Relaxed structures: Fm-3m Cu(111) on Cmcm BaPdS2(010)

14 cells of Cu(111) on 2 of BaPdS2(010), with [2-31] along [100]; the film is strained by +1.5% and −3.1% in the plane and +0.6% along its normal. The learned potential PET-MAD placed the film on the substrate, for up to three pairs of terminations. DFT then relaxed up to 6 Å on each side of the interface, with the rest of the substrate held and the rest of the film rigid, and the same atoms of each slab alone.

The interface (Ba20Cu84Pd20S40), relaxed in r2SCAN+rVV10:
164
Lattice="0 6.7771 0 -11.2096 0 0 0 0 50.4" pbc="T T F"
Ba -9.815 3.394 6.893
Ba -4.21 3.394 6.893
S -7.008 1.616 7.226
S -1.403 1.616 7.226
S -7.008 5.174 7.229
S -1.403 5.174 7.229
Pd -8.404 0.006 8.28
Pd -5.609 0.007 8.276
Pd -2.799 0.006 8.28
Pd -0.004 0.007 8.276
S -9.808 1.62 9.347
S -4.203 1.62 9.347
S -9.81 5.168 9.347
S -4.205 5.168 9.347
Ba -7.004 3.389 9.924
Ba -1.399 3.389 9.924
Ba -9.808 0 12.051
Ba -4.204 0 12.051
S -7.006 1.78 12.627
S -1.401 1.78 12.627
S -7.006 4.997 12.627
S -1.401 4.997 12.627
Pd -8.407 3.389 13.655
Pd -5.605 3.389 13.655
Pd -2.802 3.389 13.655
Pd 0 3.389 13.655
S -9.808 1.78 14.683
S -4.204 1.78 14.683
S -9.808 4.997 14.683
S -4.204 4.997 14.683
Ba -7.006 0 15.26
Ba -1.401 0 15.26
Ba -9.808 3.389 17.384
Ba -4.204 3.389 17.384
S -7.006 1.609 17.96
S -1.401 1.609 17.96
S -7.006 5.168 17.96
S -1.401 5.168 17.96
Pd -8.407 0 18.989
Pd -5.605 0 18.989
Pd -2.802 0 18.989
Pd 0 0 18.989
S -9.808 1.609 20.017
S -4.204 1.609 20.017
S -9.808 5.168 20.017
S -4.204 5.168 20.017
Ba -7.006 3.389 20.593
Ba -1.401 3.389 20.593
Ba -9.808 0 22.717
Ba -4.204 0 22.717
S -7.006 1.78 23.294
S -1.401 1.78 23.294
S -7.006 4.997 23.294
S -1.401 4.997 23.294
Pd -8.407 3.389 24.322
Pd -5.605 3.389 24.322
Pd -2.802 3.389 24.322
Pd 0 3.389 24.322
S -9.808 1.78 25.35
S -4.204 1.78 25.35
S -9.808 4.997 25.35
S -4.204 4.997 25.35
Ba -7.006 0 25.927
Ba -1.401 0 25.927
Ba -9.792 3.39 28.025
Ba -4.199 3.388 28.027
S -6.977 1.541 28.603
S -1.385 1.551 28.567
S -7.008 5.236 28.601
S -1.386 5.231 28.569
Pd -8.39 0.018 29.931
Pd 0 0.011 29.881
Pd -5.59 6.758 29.926
Pd -2.773 6.772 29.879
Ba -6.997 3.389 30.83
Ba -1.386 3.39 30.804
S -4.13 1.563 31.134
S -9.8 1.675 31.097
S -4.177 5.104 31.095
S -9.85 5.219 31.139
Cu -4.617 0.535 33.173
Cu -2.182 0.961 33.237
Cu -10.989 1.451 33.159
Cu -8.596 1.906 33.245
Cu -3.788 2.879 33.242
Cu -10.168 3.871 33.231
Cu -5.361 4.873 33.231
Cu -2.972 5.324 33.169
Cu -0.572 5.813 33.243
Cu -9.354 6.242 33.179
Cu -6.991 0.011 33.285
Cu -6.199 2.425 33.5
Cu -7.76 4.378 33.493
Cu -1.384 3.39 33.556
Cu -0.803 0.466 35.264
Cu -9.628 0.885 35.288
Cu -3.976 4.293 35.292
Cu -10.402 5.266 35.304
Cu -5.596 6.268 35.288
Cu -3.225 6.725 35.282
Cu -7.241 1.399 35.382
Cu -4.793 1.871 35.38
Cu -2.428 2.339 35.395
Cu -11.166 2.841 35.36
Cu -8.809 3.313 35.364
Cu -6.364 3.879 35.41
Cu -1.607 4.87 35.368
Cu -8.025 5.808 35.383
Cu -8.237 0.406 37.423
Cu -5.829 0.874 37.404
Cu -3.422 1.349 37.418
Cu -1.014 1.844 37.392
Cu -9.821 2.315 37.406
Cu -7.415 2.827 37.409
Cu -5.007 3.302 37.411
Cu -2.611 3.793 37.399
Cu -0.216 4.272 37.39
Cu -9.027 4.75 37.402
Cu -6.622 5.263 37.407
Cu -4.219 5.711 37.372
Cu -1.821 6.229 37.391
Cu -10.638 6.683 37.375
Cu -4.454 0.352 39.463
Cu -2.052 0.837 39.463
Cu -10.859 1.321 39.463
Cu -8.457 1.805 39.463
Cu -6.055 2.289 39.463
Cu -3.653 2.773 39.463
Cu -1.251 3.257 39.463
Cu -10.058 3.741 39.463
Cu -7.656 4.225 39.463
Cu -5.254 4.709 39.463
Cu -2.852 5.193 39.463
Cu -0.45 5.677 39.463
Cu -9.258 6.162 39.463
Cu -6.856 6.646 39.463
Cu -0.702 0.317 41.503
Cu -9.509 0.801 41.503
Cu -7.107 1.285 41.503
Cu -4.705 1.769 41.503
Cu -2.303 2.253 41.503
Cu -11.11 2.737 41.503
Cu -8.708 3.221 41.503
Cu -6.306 3.706 41.503
Cu -3.904 4.19 41.503
Cu -1.502 4.674 41.503
Cu -10.31 5.158 41.503
Cu -7.908 5.642 41.503
Cu -5.506 6.126 41.503
Cu -3.104 6.61 41.503
Cu -8.154 0.288 43.54
Cu -5.752 0.772 43.54
Cu -3.35 1.256 43.54
Cu -0.948 1.74 43.54
Cu -9.755 2.224 43.54
Cu -7.353 2.708 43.54
Cu -4.951 3.192 43.54
Cu -2.549 3.676 43.54
Cu -0.147 4.16 43.54
Cu -8.955 4.644 43.54
Cu -6.553 5.128 43.54
Cu -4.151 5.612 43.54
Cu -1.749 6.097 43.54
Cu -10.556 6.581 43.54

The strained slab of Fm-3m Cu(111) alone (Cu84), relaxed in r2SCAN+rVV10:
84
Lattice="0 6.7771 0 -11.2096 0 0 0 0 24" pbc="T T F"
Cu -6.974 0.005 6.861
Cu -4.572 0.489 6.861
Cu -2.171 0.972 6.861
Cu -10.978 1.456 6.861
Cu -8.576 1.94 6.862
Cu -6.174 2.425 6.862
Cu -3.772 2.909 6.862
Cu -1.37 3.393 6.861
Cu -10.177 3.876 6.861
Cu -7.775 4.361 6.861
Cu -5.373 4.846 6.861
Cu -2.971 5.33 6.861
Cu -0.569 5.812 6.861
Cu -9.377 6.297 6.861
Cu -0.804 0.448 8.909
Cu -9.612 0.932 8.909
Cu -7.21 1.417 8.91
Cu -4.807 1.901 8.909
Cu -2.405 2.385 8.909
Cu -0.003 2.868 8.909
Cu -8.81 3.353 8.909
Cu -6.408 3.837 8.91
Cu -4.006 4.321 8.91
Cu -1.604 4.805 8.909
Cu -10.412 5.289 8.909
Cu -8.01 5.773 8.909
Cu -5.608 6.257 8.909
Cu -3.206 6.742 8.91
Cu -8.232 0.404 10.964
Cu -5.83 0.888 10.964
Cu -3.427 1.372 10.964
Cu -1.025 1.856 10.963
Cu -9.833 2.341 10.963
Cu -7.431 2.825 10.964
Cu -5.029 3.309 10.964
Cu -2.627 3.792 10.964
Cu -0.225 4.277 10.964
Cu -9.032 4.761 10.964
Cu -6.63 5.245 10.964
Cu -4.228 5.729 10.964
Cu -1.826 6.213 10.964
Cu -10.633 6.697 10.964
Cu -4.463 0.361 13.024
Cu -2.061 0.845 13.024
Cu -10.869 1.329 13.024
Cu -8.466 1.814 13.024
Cu -6.064 2.298 13.024
Cu -3.662 2.782 13.024
Cu -1.26 3.266 13.024
Cu -10.068 3.75 13.024
Cu -7.666 4.234 13.024
Cu -5.264 4.718 13.024
Cu -2.862 5.202 13.024
Cu -0.46 5.686 13.024
Cu -9.267 6.17 13.024
Cu -6.865 6.654 13.024
Cu -0.711 0.326 15.065
Cu -9.518 0.81 15.065
Cu -7.116 1.294 15.065
Cu -4.714 1.778 15.065
Cu -2.312 2.262 15.065
Cu -11.12 2.746 15.065
Cu -8.718 3.23 15.065
Cu -6.316 3.714 15.065
Cu -3.914 4.198 15.065
Cu -1.512 4.682 15.065
Cu -10.319 5.167 15.065
Cu -7.917 5.651 15.065
Cu -5.515 6.135 15.065
Cu -3.113 6.619 15.065
Cu -8.164 0.296 17.101
Cu -5.761 0.781 17.101
Cu -3.359 1.265 17.101
Cu -0.957 1.749 17.101
Cu -9.765 2.233 17.101
Cu -7.363 2.717 17.101
Cu -4.961 3.201 17.101
Cu -2.559 3.685 17.101
Cu -0.157 4.169 17.101
Cu -8.964 4.653 17.101
Cu -6.562 5.137 17.101
Cu -4.16 5.621 17.101
Cu -1.758 6.105 17.101
Cu -10.566 6.59 17.101
